Relaxed crystal structures

Ba3V4Ag3 (Cmmm), relaxed in r2SCAN:
{"group": "Cmmm", "cell": {"a": 5.756, "b": 22.618, "c": 4.174}, "sites": [["Ba", "2a", 0, 0, 0], ["Ba", "4i", 0, 0.3732, 0], ["V", "4f", 0.25, 0.25, 0.5], ["V", "4i", 0, 0.2212, 0], ["Ag", "2c", 0.5, 0, 0.5], ["Ag", "4j", 0, 0.1367, 0.5]]}

BaAg (Cmcm), relaxed in r2SCAN:
{"group": "Cmcm", "cell": {"a": 4.69, "b": 12.547, "c": 4.954}, "sites": [["Ba", "4c", 0, 0.1376, 0.25], ["Ag", "4c", 0, 0.4345, 0.25]]}

Ba3V4Ag3 (C2/m), relaxed in r2SCAN:
{"group": "C2/m", "cell": {"a": 191.054, "b": 4.378, "c": 5.199, "beta": 90.01}, "sites": [["Ag", "4i", 0.0046, 0, 0.75], ["Ag", "4i", 0.5374, 0, 0.7502], ["Ag", "4i", 0.0703, 0, 0.7503], ["Ag", "4i", 0.6032, 0, 0.7505], ["Ag", "4i", 0.136, 0, 0.7509], ["Ag", "4i", 0.6689, 0, 0.7523], ["Ag", "4i", 0.5283, 0, 0.2502], ["Ag", "4i", 0.0612, 0, 0.2503], ["Ag", "4i", 0.594, 0, 0.2505], ["Ag", "4i", 0.1269, 0, 0.2507], ["Ag", "4i", 0.6597, 0, 0.2512], ["Ag", "4i", 0.1952, 0, 0.2553], ["Ba", "4i", 0.509, 0, 0.2501], ["Ba", "4i", 0.0418, 0, 0.2502], ["Ba", "4i", 0.5747, 0, 0.2504], ["Ba", "4i", 0.1076, 0, 0.2505], ["Ba", "4i", 0.6404, 0, 0.2508], ["Ba", "4i", 0.1731, 0, 0.2523], ["Ba", "4i", 0.0239, 0, 0.7501], ["Ba", "4i", 0.5568, 0, 0.7503], ["Ba", "4i", 0.0896, 0, 0.7505], ["Ba", "4i", 0.6225, 0, 0.7506], ["Ba", "4i", 0.1554, 0, 0.7511], ["Ba", "4i", 0.6878, 0, 0.7494], ["V", "4i", 0.2468, 0, 0.331], ["V", "4i", 0.2468, 0, 0.8307], ["V", "4i", 0.7406, 0, 0.0068], ["V", "4i", 0.7406, 0, 0.5072], ["V", "4i", 0.2344, 0, 0.1755], ["V", "4i", 0.2344, 0, 0.6756], ["V", "4i", 0.7281, 0, 0.337], ["V", "4i", 0.728, 0, 0.8372], ["V", "4i", 0.2218, 0, 0.0182], ["V", "4i", 0.2219, 0, 0.5198], ["V", "4i", 0.7154, 0, 0.1848], ["V", "4i", 0.7154, 0, 0.6859], ["V", "4i", 0.2096, 0, 0.338], ["V", "4i", 0.2088, 0, 0.8389], ["V", "4i", 0.7033, 0, 0.0508], ["V", "4i", 0.7038, 0, 0.54]]}

Ba3V4Ag3 (C2/m), relaxed in r2SCAN:
{"group": "C2/m", "cell": {"a": 47.995, "b": 4.411, "c": 5.125, "beta": 89.92}, "sites": [["Ag", "4i", 0.0183, 0, 0.7494], ["Ag", "4i", 0.6108, 0, 0.2301], ["Ag", "4i", 0.6578, 0, 0.8013], ["Ba", "4i", 0.5361, 0, 0.2487], ["Ba", "4i", 0.0961, 0, 0.7458], ["Ba", "4i", 0.1649, 0, 0.2959], ["V", "4i", 0.7147, 0, 0.0301], ["V", "4i", 0.714, 0, 0.5337], ["V", "4i", 0.2382, 0, 0.3192], ["V", "4i", 0.2371, 0, 0.8194]]}

Ba3V4Ag3 (P21/m), relaxed in r2SCAN:
{"group": "P2_1/m", "cell": {"a": 25.085, "b": 4.317, "c": 5.126, "beta": 89.84}, "sites": [["Ag", "2e", 0.0915, 0.25, 0.2491], ["Ag", "2e", 0.1625, 0.25, 0.7487], ["Ag", "2e", 0.3683, 0.75, 0.2458], ["Ba", "2e", 0.0579, 0.75, 0.7495], ["Ba", "2e", 0.1956, 0.75, 0.2482], ["Ba", "2e", 0.3108, 0.25, 0.7434], ["V", "2e", 0.4306, 0.25, 0.0249], ["V", "2e", 0.433, 0.25, 0.515], ["V", "2e", 0.4783, 0.75, 0.32], ["V", "2e", 0.4747, 0.75, 0.8236]]}

Ba3V4Ag3 (Cmcm), relaxed in r2SCAN:
{"group": "Cmcm", "cell": {"a": 4.175, "b": 64.985, "c": 4.042}, "sites": [["V", "4c", 0, 0.0118, 0.25], ["V", "4c", 0, 0.4887, 0.25], ["V", "4c", 0, 0.9646, 0.25], ["V", "4c", 0, 0.5354, 0.25], ["Ba", "4c", 0, 0.0835, 0.25], ["Ba", "4c", 0, 0.1458, 0.25], ["Ba", "4c", 0, 0.2078, 0.25], ["Ag", "4c", 0, 0.3842, 0.25], ["Ag", "4c", 0, 0.324, 0.25], ["Ag", "4c", 0, 0.7497, 0.25]]}

Ba3V4Ag3 (P-1), relaxed in r2SCAN:
{"group": "P-1", "cell": {"a": 92.561, "b": 4.905, "c": 4.915, "alpha": 94.19, "beta": 90.5, "gamma": 90.41}, "sites": [["Ag", "2i", 0.0085, 0.0012, 0.7515], ["Ag", "2i", 0.0751, 0.5112, 0.7634], ["Ag", "2i", 0.1417, 0.0211, 0.7752], ["Ag", "2i", 0.2083, 0.5309, 0.787], ["Ag", "2i", 0.275, 0.0409, 0.7987], ["Ag", "2i", 0.3412, 0.5505, 0.81], ["Ag", "2i", 0.0581, 0.5088, 0.2604], ["Ag", "2i", 0.1247, 0.0187, 0.2722], ["Ag", "2i", 0.1913, 0.5285, 0.2839], ["Ag", "2i", 0.2579, 0.0382, 0.2958], ["Ag", "2i", 0.3244, 0.5481, 0.307], ["Ag", "2i", 0.3917, 0.0546, 0.3201], ["Ba", "2i", 0.0185, 0.5028, 0.2533], ["Ba", "2i", 0.0851, 0.0127, 0.2652], ["Ba", "2i", 0.1517, 0.5227, 0.2769], ["Ba", "2i", 0.2182, 0.0324, 0.2887], ["Ba", "2i", 0.2849, 0.5423, 0.3005], ["Ba", "2i", 0.3516, 0.0519, 0.312], ["Ba", "2i", 0.0481, 0.0072, 0.7586], ["Ba", "2i", 0.1147, 0.5171, 0.7705], ["Ba", "2i", 0.1813, 0.027, 0.7822], ["Ba", "2i", 0.2479, 0.5368, 0.7939], ["Ba", "2i", 0.3146, 0.0466, 0.8053], ["Ba", "2i", 0.3838, 0.554, 0.8189], ["V", "2i", 0.4882, 0.1233, 0.4353], ["V", "2i", 0.4882, 0.1234, 0.9354], ["V", "2i", 0.4882, 0.6231, 0.6853], ["V", "2i", 0.4882, 0.6236, 0.1853], ["V", "2i", 0.4646, 0.8708, 0.0557], ["V", "2i", 0.4646, 0.8699, 0.5555], ["V", "2i", 0.4646, 0.3701, 0.8061], ["V", "2i", 0.4646, 0.3704, 0.3069], ["V", "2i", 0.441, 0.1172, 0.4264], ["V", "2i", 0.4413, 0.1158, 0.9266], ["V", "2i", 0.4412, 0.6168, 0.6773], ["V", "2i", 0.441, 0.6173, 0.1774], ["V", "2i", 0.4177, 0.8604, 0.0414], ["V", "2i", 0.4174, 0.8583, 0.539], ["V", "2i", 0.4183, 0.3615, 0.8055], ["V", "2i", 0.4173, 0.3713, 0.3096]]}

Ba3V4Ag3 (R3m), relaxed in r2SCAN:
{"group": "R3m", "cell": {"a": 10.617, "c": 8.756}, "sites": [["Ba", "9b", 0.1355, 0.8645, 0], ["V", "3a", 0, 0, 0.3876], ["V", "9b", 0.0773, 0.9227, 0.6141], ["Ag", "9b", 0.1677, 0.8323, 0.379]]}

Ba3V4Ag3 (C2/m), no spin, relaxed in r2SCAN:
{"group": "C2/m", "cell": {"a": 197.909, "b": 4.478, "c": 4.868, "beta": 89.93}, "sites": [["Ag", "4i", 0.0043, 0, 0.7497], ["Ag", "4i", 0.5373, 0, 0.7475], ["Ag", "4i", 0.0703, 0, 0.7453], ["Ag", "4i", 0.6033, 0, 0.7434], ["Ag", "4i", 0.1363, 0, 0.7413], ["Ag", "4i", 0.6694, 0, 0.7411], ["Ag", "4i", 0.5287, 0, 0.248], ["Ag", "4i", 0.0617, 0, 0.2458], ["Ag", "4i", 0.5948, 0, 0.2439], ["Ag", "4i", 0.1277, 0, 0.2418], ["Ag", "4i", 0.6608, 0, 0.2411], ["Ag", "4i", 0.1963, 0, 0.2504], ["Ba", "4i", 0.5091, 0, 0.2494], ["Ba", "4i", 0.0421, 0, 0.2471], ["Ba", "4i", 0.5751, 0, 0.245], ["Ba", "4i", 0.1081, 0, 0.2431], ["Ba", "4i", 0.6411, 0, 0.241], ["Ba", "4i", 0.1741, 0, 0.2415], ["Ba", "4i", 0.0239, 0, 0.7483], ["Ba", "4i", 0.5569, 0, 0.7461], ["Ba", "4i", 0.09, 0, 0.7441], ["Ba", "4i", 0.6229, 0, 0.7422], ["Ba", "4i", 0.156, 0, 0.7409], ["Ba", "4i", 0.689, 0, 0.7356], ["V", "4i", 0.247, 0, 0.3342], ["V", "4i", 0.2468, 0, 0.8346], ["V", "4i", 0.7406, 0, 0.0093], ["V", "4i", 0.7407, 0, 0.5089], ["V", "4i", 0.2345, 0, 0.1803], ["V", "4i", 0.2343, 0, 0.6814], ["V", "4i", 0.7284, 0, 0.3533], ["V", "4i", 0.728, 0, 0.855], ["V", "4i", 0.2219, 0, 0.0342], ["V", "4i", 0.2222, 0, 0.533], ["V", "4i", 0.7158, 0, 0.2089], ["V", "4i", 0.7157, 0, 0.7084], ["V", "4i", 0.2098, 0, 0.3695], ["V", "4i", 0.2091, 0, 0.8724], ["V", "4i", 0.7039, 0, 0.0715], ["V", "4i", 0.7045, 0, 0.5587]]}

Ba3V4Ag3 (Pmma), relaxed in r2SCAN:
{"group": "Pmma", "cell": {"a": 4.243, "b": 4.131, "c": 61.236}, "sites": [["Ba", "2e", 0.25, 0, 0.0325], ["Ba", "2e", 0.25, 0, 0.0967], ["Ba", "2e", 0.25, 0, 0.1621], ["Ba", "2e", 0.25, 0, 0.2272], ["Ba", "2e", 0.25, 0, 0.2924], ["Ba", "2e", 0.25, 0, 0.3573], ["V", "2e", 0.25, 0, 0.4386], ["V", "2e", 0.25, 0, 0.4878], ["V", "2e", 0.25, 0, 0.537], ["V", "2e", 0.25, 0, 0.5858], ["V", "2f", 0.25, 0.5, 0.414], ["V", "2f", 0.25, 0.5, 0.4629], ["V", "2f", 0.25, 0.5, 0.5122], ["V", "2f", 0.25, 0.5, 0.5611], ["Ag", "2f", 0.25, 0.5, 0.6162], ["Ag", "2f", 0.25, 0.5, 0.6738], ["Ag", "2f", 0.25, 0.5, 0.7402], ["Ag", "2f", 0.25, 0.5, 0.8055], ["Ag", "2f", 0.25, 0.5, 0.8704], ["Ag", "2f", 0.25, 0.5, 0.9361]]}

Ba3V4Ag3 (C2/m), no spin, relaxed in r2SCAN:
{"group": "C2/m", "cell": {"a": 192.232, "b": 4.475, "c": 5.016, "beta": 89.53}, "sites": [["Ag", "4i", 0.0044, 0, 0.7486], ["Ag", "4i", 0.5377, 0, 0.7378], ["Ag", "4i", 0.0709, 0, 0.727], ["Ag", "4i", 0.6042, 0, 0.7164], ["Ag", "4i", 0.1374, 0, 0.7058], ["Ag", "4i", 0.6706, 0, 0.6949], ["Ag", "4i", 0.5288, 0, 0.2407], ["Ag", "4i", 0.0621, 0, 0.2299], ["Ag", "4i", 0.5953, 0, 0.2192], ["Ag", "4i", 0.1286, 0, 0.2086], ["Ag", "4i", 0.6619, 0, 0.1986], ["Ag", "4i", 0.1965, 0, 0.1302], ["Ba", "4i", 0.5091, 0, 0.247], ["Ba", "4i", 0.0424, 0, 0.2363], ["Ba", "4i", 0.5756, 0, 0.2255], ["Ba", "4i", 0.1089, 0, 0.2149], ["Ba", "4i", 0.6421, 0, 0.2042], ["Ba", "4i", 0.1754, 0, 0.1931], ["Ba", "4i", 0.0241, 0, 0.7423], ["Ba", "4i", 0.5574, 0, 0.7314], ["Ba", "4i", 0.0906, 0, 0.7207], ["Ba", "4i", 0.6239, 0, 0.7102], ["Ba", "4i", 0.1571, 0, 0.6998], ["Ba", "4i", 0.6901, 0, 0.689], ["V", "4i", 0.2056, 0, 0.6017], ["V", "4i", 0.2111, 0, 0.1217], ["V", "4i", 0.2176, 0, 0.6673], ["V", "4i", 0.2238, 0, 0.2035], ["V", "4i", 0.2299, 0, 0.7416], ["V", "4i", 0.236, 0, 0.2781], ["V", "4i", 0.2424, 0, 0.8239], ["V", "4i", 0.2485, 0, 0.3649], ["V", "4i", 0.7034, 0, 0.3092], ["V", "4i", 0.7084, 0, 0.8348], ["V", "4i", 0.7145, 0, 0.3928], ["V", "4i", 0.7208, 0, 0.9364], ["V", "4i", 0.727, 0, 0.4748], ["V", "4i", 0.7329, 0, 0.0064], ["V", "4i", 0.7392, 0, 0.5515], ["V", "4i", 0.7455, 0, 0.0959]]}
